Relaxed surfaces of SrAg2In3 (P6/mmm)

Miller indices refer to the conventional cell with roughly a = 6.1 Å, c = 4.6 Å. A slab's termination, or an adsorbate's site, needn't be the most stable one. Unless it was free, the lattice is the bulk crystal's, which may come from another functional.

A (10-10) slab (4 Ag, 6 In and 2 Sr atoms), relaxed in r2SCAN with the first 5 atoms held:
12
Lattice="4.6178 0 0 0 6.069 0 0 0 24.1598" pbc="T T F"
In 2.309 1.517 10.328
In 2.309 4.552 10.328
Ag 0 0 11.204
In 2.309 0 12.956
Sr 0 3.034 12.956
In 2.309 3.034 7.6
Sr 0 0 7.892
Ag 0 3.034 9.44
Ag 0 0 14.782
In 2.309 1.475 15.787
In 2.309 4.594 15.787
Ag 0 3.034 16.042

A (10-10) slab (4 Ag, 6 In and 2 Sr atoms), relaxed in r2SCAN with the first 6 atoms held:
12
Lattice="4.6178 0 0 0 6.069 0 0 0 24.1598" pbc="T T F"
In 2.309 3.034 6.35
Sr 0 0 6.642
Ag 0 3.034 8.19
In 2.309 1.517 9.078
In 2.309 4.552 9.078
Ag 0 0 9.954
Sr 0 3.034 11.583
In 2.309 0 11.746
Ag 0 0 13.545
In 2.309 1.476 14.552
In 2.309 4.593 14.552
Ag 0 3.034 14.708

A (10-10) slab with OH added as an adsorbate (8 Ag, 1 H, 12 In, 1 O and 4 Sr atoms), relaxed in r2SCAN with the first 12 atoms held:
26
Lattice="4.6178 6.069 0 -4.6178 6.069 0 0 0 24.1598" pbc="T T F"
Ag 0 3.034 6.868
Ag 0 9.103 6.868
In -2.309 4.594 7.123
In 2.309 4.594 7.123
In -2.309 7.544 7.123
In 2.309 7.544 7.123
Ag 0 0 8.128
Ag 0 6.069 8.128
Sr 0 3.034 9.954
In -2.309 6.069 9.954
In 2.309 6.069 9.954
Sr 0 9.103 9.954
Ag -4.596 6.059 11.718
Ag -0.022 6.063 11.72
In 2.308 4.527 12.447
In 2.31 7.587 12.482
In -2.309 4.522 12.612
In -2.311 7.609 12.584
Ag 0.008 3.032 13.521
Ag -0.009 9.098 13.517
In 2.309 3.353 15.244
Sr -4.348 6.071 15.162
Sr -0.271 6.073 15.164
In 2.308 8.795 15.24
O -2.31 6.294 16.391
H -2.311 6.644 17.286

A (10-10) slab (8 Ag, 12 In and 4 Sr atoms), relaxed in r2SCAN with the first 12 atoms held:
24
Lattice="4.6178 6.069 0 -4.6178 6.069 0 0 0 24.1598" pbc="T T F"
Ag 0 3.034 6.868
Ag 0 9.103 6.868
In -2.309 4.594 7.123
In 2.309 4.594 7.123
In -2.309 7.544 7.123
In 2.309 7.544 7.123
Ag 0 0 8.128
Ag 0 6.069 8.128
Sr 0 3.034 9.954
In -2.309 6.069 9.954
In 2.309 6.069 9.954
Sr 0 9.103 9.954
Ag -0.001 0.002 11.65
Ag 0.001 6.067 11.648
In -2.31 4.548 12.563
In 2.309 4.549 12.569
In -2.308 7.592 12.564
In 2.307 7.59 12.571
Ag 0 3.035 13.438
Ag -0.001 9.106 13.443
Sr -4.611 6.071 14.961
Sr -0.009 6.069 14.96
In -2.308 3.05 15.268
In -2.311 9.094 15.269

A (10-10) slab with O2H added as an adsorbate (8 Ag, 1 H, 12 In, 2 O and 4 Sr atoms), relaxed in r2SCAN with the first 12 atoms held:
27
Lattice="4.6178 6.069 0 -4.6178 6.069 0 0 0 24.1598" pbc="T T F"
Ag 0 3.034 6.868
Ag 0 9.103 6.868
In -2.309 4.594 7.123
In 2.309 4.594 7.123
In -2.309 7.544 7.123
In 2.309 7.544 7.123
Ag 0 0 8.128
Ag 0 6.069 8.128
Sr 0 3.034 9.954
In -2.309 6.069 9.954
In 2.309 6.069 9.954
Sr 0 9.103 9.954
Ag 0.023 0.102 11.807
Ag -0.024 6.171 11.811
In 2.309 7.704 12.419
In -2.31 4.587 12.499
In 2.309 4.679 12.622
In -2.31 7.767 12.593
Ag -0.047 3.255 13.515
Ag 0.047 9.321 13.516
O -2.311 7.483 14.813
Sr -4.222 6.185 15.236
Sr -0.4 6.185 15.24
In 2.309 8.949 15.357
In 2.31 3.5 15.48
O -2.313 5.043 16.41
H -2.314 4.754 17.327
